Relaxed structures: Fm-3m BaF2(110) on Pbcn MgTe2O5(110)

3 cells of BaF2(110) on 1 of MgTe2O5(110), with [001] along [001]; the film is strained by −1.9% and −3.5% in the plane and +2.6% along its normal. The learned potential PET-MAD placed the film on the substrate, for up to three pairs of terminations. DFT then relaxed up to 6 Å on each side of the interface, with the rest of the substrate held and the rest of the film rigid, and the same atoms of each slab alone.

The interface (27 Ba, 54 F, 16 Mg, 80 O and 32 Te atoms), relaxed in r2SCAN+rVV10:
209
Lattice="5.9394 0 0 0 12.8125 0 0 0 57.6" pbc="T T F"
O 5.033 2.162 7.217
O 4.38 5.747 7.18
O 3.872 8.57 7.216
O 4.528 12.153 7.182
Mg 4.424 3.891 7.781
Mg 4.486 10.297 7.782
Te 5.604 0.608 8.019
Te 3.306 7.014 8.021
O 2.667 3.514 8.583
O 0.304 9.923 8.584
O 5.152 4.279 9.603
O 3.75 10.682 9.601
O 4.622 0.672 9.724
O 4.297 7.09 9.721
Te 0.034 5.898 10.069
Te 2.935 12.303 10.069
Te 2.901 3.342 10.401
Te 0.069 9.751 10.402
O 1.518 1.948 10.623
O 1.449 8.354 10.625
O 1.851 4.83 10.908
O 1.12 11.24 10.906
Te 0.036 2.204 11.946
O 5.618 5.855 11.903
Te 2.933 8.611 11.945
O 3.293 12.257 11.902
O 0.307 0.555 12.765
O 2.661 6.961 12.764
Mg 1.485 5.295 12.885
Mg 1.485 11.702 12.885
O 1.09 3.225 13.139
O 1.88 9.631 13.139
O 4.059 1.948 13.305
O 4.85 8.354 13.305
Mg 4.455 6.284 13.559
Mg 4.455 12.69 13.559
O 3.265 4.608 13.717
O 5.644 11.014 13.717
Te 3.004 2.942 14.486
O 0.295 5.761 14.503
Te 5.905 9.349 14.486
O 2.674 12.167 14.503
O 4.85 0.397 15.579
O 4.059 6.804 15.579
O 4.455 3.219 15.837
O 4.455 9.625 15.837
Te 5.905 1.86 16.073
Te 3.004 8.267 16.073
Te 0.035 5.653 16.334
Te 2.935 12.06 16.334
O 1.485 4.295 16.57
O 1.485 10.701 16.57
O 1.88 0.71 16.828
O 1.09 7.117 16.828
O 5.644 1.753 17.904
Te 2.935 4.572 17.921
O 3.265 8.159 17.904
Te 0.035 10.978 17.921
O 2.674 2.906 18.69
O 0.295 9.312 18.69
Mg 1.485 1.23 18.848
Mg 1.485 7.636 18.848
O 1.88 5.566 19.103
O 1.09 11.972 19.103
O 4.85 4.289 19.268
O 4.059 10.695 19.268
Mg 4.455 2.218 19.522
Mg 4.455 8.625 19.522
O 3.265 0.542 19.68
O 5.644 6.949 19.68
Te 5.905 5.283 20.449
Te 3.004 11.69 20.449
O 0.295 1.695 20.466
O 2.674 8.102 20.466
O 4.059 2.738 21.542
O 4.85 9.145 21.542
O 4.455 5.56 21.8
O 4.455 11.966 21.8
Te 3.004 4.202 22.036
Te 5.905 10.608 22.036
Te 0.035 1.588 22.298
Te 2.935 7.994 22.298
O 1.485 0.23 22.533
O 1.485 6.636 22.533
O 1.09 3.051 22.791
O 1.88 9.457 22.791
Te 2.935 0.506 23.884
O 3.265 4.094 23.867
Te 0.035 6.913 23.884
O 5.644 10.5 23.867
O 0.295 5.247 24.653
O 2.674 11.653 24.653
Mg 1.485 3.571 24.812
Mg 1.485 9.977 24.812
O 1.88 1.501 25.066
O 1.09 7.907 25.066
O 4.85 0.224 25.231
O 4.059 6.63 25.231
Mg 4.453 4.563 25.474
Mg 4.455 10.954 25.47
O 5.639 2.888 25.637
O 3.268 9.281 25.665
Te 5.921 1.215 26.406
Te 3.011 7.619 26.441
O 0.244 10.346 26.43
O 2.648 4.108 26.473
O 4.031 11.48 27.438
O 4.803 5.029 27.568
O 4.503 1.492 27.778
O 4.463 7.856 27.831
Te 3.016 0.143 27.962
Te 5.864 6.52 28.159
Te 3.052 3.979 28.286
Te 5.873 10.364 28.265
O 1.412 2.553 28.445
O 1.338 8.928 28.592
O 1.017 11.87 28.597
O 2.133 5.446 28.969
O 3.267 12.802 29.793
Te 0.145 2.67 29.856
O 5.598 6.28 29.963
Te 2.291 9.267 30.33
Mg 1.527 12.374 30.61
O 0.235 1.041 30.719
O 0.937 10.435 30.872
Mg 1.521 5.71 30.981
O 1.179 3.645 31.06
O 1.779 7.735 31.204
F 3.116 5.538 32.207
F 3.177 9.857 32.27
F 2.057 12.62 32.431
Ba 4.878 7.774 32.47
F 0.405 5.701 32.643
Ba 4.744 12.038 32.6
Ba 4.765 3.677 32.782
F 5.557 9.887 33.506
F 4.438 1.435 33.65
F 3.423 7.727 34.645
F 0.405 3.518 34.745
Ba 1.84 9.905 34.731
Ba 1.958 1.301 34.758
F 0.336 7.658 34.775
F 0.389 12.132 34.821
F 3.361 3.629 34.863
Ba 1.878 5.686 34.865
F 3.396 11.927 34.859
F 0.484 1.367 37.001
F 3.345 1.351 36.994
Ba 4.881 3.459 37.041
F 0.434 5.618 37.029
F 3.366 5.639 37.032
Ba 4.858 7.789 36.998
F 0.462 9.88 37.003
F 3.323 9.869 37
Ba 4.88 12.019 36.996
Ba 1.904 1.349 39.253
F 0.389 3.484 39.252
F 3.418 3.486 39.253
Ba 1.904 5.62 39.253
F 0.389 7.755 39.252
F 3.418 7.756 39.253
Ba 1.904 9.891 39.253
F 0.389 12.025 39.252
F 3.418 12.027 39.253
F 3.359 1.348 41.486
F 0.449 1.35 41.486
Ba 4.874 3.485 41.486
F 0.449 5.621 41.486
F 3.359 5.619 41.486
Ba 4.874 7.756 41.486
F 0.449 9.892 41.486
F 3.359 9.89 41.486
Ba 4.874 12.027 41.486
Ba 1.904 1.349 43.718
F 0.389 3.484 43.718
F 3.418 3.486 43.719
Ba 1.904 5.62 43.718
F 0.389 7.755 43.718
F 3.418 7.756 43.719
Ba 1.904 9.891 43.718
F 0.389 12.025 43.718
F 3.418 12.027 43.719
Ba 4.874 3.483 45.944
Ba 4.874 7.754 45.944
Ba 4.874 12.025 45.944
F 0.458 1.347 45.97
F 3.354 1.347 45.969
F 0.458 5.618 45.97
F 3.354 5.618 45.969
F 0.458 9.889 45.97
F 3.354 9.889 45.969
F 0.376 3.481 48.19
F 3.434 3.481 48.191
F 0.376 7.752 48.19
F 3.434 7.752 48.191
F 0.376 12.023 48.19
F 3.434 12.022 48.191
Ba 1.904 1.345 48.25
Ba 1.904 5.616 48.25
Ba 1.904 9.887 48.25
Ba 4.874 3.477 50.316
Ba 4.874 7.748 50.316
Ba 4.874 12.019 50.316
F 0.365 1.342 50.39
F 3.446 1.341 50.39
F 0.365 5.613 50.39
F 3.446 5.612 50.39
F 0.365 9.883 50.39
F 3.446 9.883 50.39

The strained slab of Fm-3m BaF2(110) alone (27 Ba and 54 F atoms), relaxed in r2SCAN+rVV10:
81
Lattice="5.9394 0 0 0 12.8125 0 0 0 32" pbc="T T F"
F 0.366 1.338 7.104
F 3.429 1.338 7.104
F 0.366 5.609 7.104
F 3.429 5.609 7.104
F 0.366 9.88 7.104
F 3.429 9.88 7.104
Ba 4.867 3.474 7.163
Ba 4.867 7.745 7.163
Ba 4.867 12.015 7.163
Ba 1.897 1.34 9.239
Ba 1.897 5.611 9.239
Ba 1.897 9.881 9.239
F 0.366 3.475 9.295
F 3.428 3.475 9.295
F 0.366 7.746 9.295
F 3.428 7.746 9.295
F 0.366 12.017 9.295
F 3.428 12.017 9.295
F 0.449 1.341 11.52
F 3.345 1.342 11.521
Ba 4.866 3.477 11.543
F 0.449 5.612 11.52
F 3.345 5.612 11.521
Ba 4.866 7.748 11.543
F 0.449 9.883 11.52
F 3.345 9.883 11.521
Ba 4.866 12.019 11.543
Ba 1.897 1.344 13.767
F 0.382 3.478 13.767
F 3.411 3.48 13.768
Ba 1.897 5.615 13.767
F 0.382 7.749 13.767
F 3.411 7.751 13.768
Ba 1.897 9.886 13.767
F 0.382 12.02 13.767
F 3.411 12.022 13.768
F 0.441 1.345 16
F 3.351 1.343 16
Ba 4.866 3.479 16
F 0.441 5.615 16
F 3.351 5.614 16
Ba 4.866 7.75 16
F 0.441 9.886 16
F 3.351 9.884 16
Ba 4.866 12.021 16
Ba 1.897 1.344 18.233
F 0.382 3.478 18.233
F 3.411 3.48 18.233
Ba 1.897 5.615 18.233
F 0.382 7.749 18.233
F 3.411 7.751 18.233
Ba 1.897 9.886 18.233
F 0.382 12.02 18.233
F 3.411 12.022 18.233
F 0.45 1.342 20.484
F 3.346 1.341 20.484
Ba 4.867 3.477 20.458
F 0.45 5.613 20.484
F 3.346 5.612 20.484
Ba 4.867 7.748 20.458
F 0.45 9.884 20.484
F 3.346 9.883 20.484
Ba 4.867 12.019 20.458
F 0.368 3.475 22.705
F 3.427 3.475 22.706
F 0.368 7.746 22.705
F 3.427 7.746 22.706
F 0.368 12.017 22.705
F 3.427 12.017 22.706
Ba 1.897 1.339 22.765
Ba 1.897 5.61 22.765
Ba 1.897 9.881 22.765
Ba 4.867 3.471 24.83
Ba 4.867 7.742 24.83
Ba 4.867 12.013 24.83
F 0.358 1.336 24.905
F 3.439 1.335 24.904
F 0.358 5.607 24.905
F 3.439 5.606 24.904
F 0.358 9.878 24.905
F 3.439 9.877 24.904
